Relaxed point defects in NbTa2N3 (P-62m)

Each is one defect in a periodic cell, named by the atoms that it adds and removes. Nearby atoms may have rearranged, and its site needn't be the most stable one. Unless it was free, the lattice is the bulk crystal's, which may come from another functional.

One interstitial H atom (HN18Nb6Ta12), relaxed in r2SCAN with the lattice free:
37
Lattice="-2.5569 -4.4293 -11.5202 0.0001 0 17.2802 -5.1139 0 -23.0403" pbc="T T T"
N -5.994 -1.527 -24.497
Ta -5.135 -2.962 -23.046
N -5.994 -1.526 -21.597
Ta -5.136 -2.957 -20.165
Ta -5.137 -2.956 -17.285
Ta -5.137 -2.956 -14.405
N -3.437 -2.911 -12.977
N -3.398 -0.004 -12.965
Ta -5.168 -2.905 -11.526
Ta -2.578 -1.476 -11.526
N -3.437 -2.912 -10.076
N -3.399 -0.004 -10.085
Ta -5.135 -2.959 -8.647
Ta -2.579 -1.481 -8.645
N -3.449 -2.935 -7.206
N -3.402 -0.004 -7.2
Ta -2.58 -1.482 -5.764
Nb -5.071 -0.004 -5.766
N -3.448 -2.934 -4.325
N -3.4 -0.004 -4.327
Ta -2.58 -1.482 -2.885
N -3.428 -0.004 -1.459
N -3.447 -2.932 -1.441
Ta -2.611 -1.533 -0.006
H -1.72 -0.004 -0.006
N -3.448 -2.933 1.434
N -3.428 -0.004 1.446
Ta -2.579 -1.479 2.873
Nb -0.023 -0.004 2.873
N -0.892 -1.503 4.314
Nb -0.027 -0.004 5.754
N -0.891 -1.504 7.195
Nb -0.023 -0.004 8.636
N -0.891 -1.506 10.079
Nb -0.023 -0.004 11.516
N -0.891 -1.505 12.954
Nb -0.021 -0.004 14.396
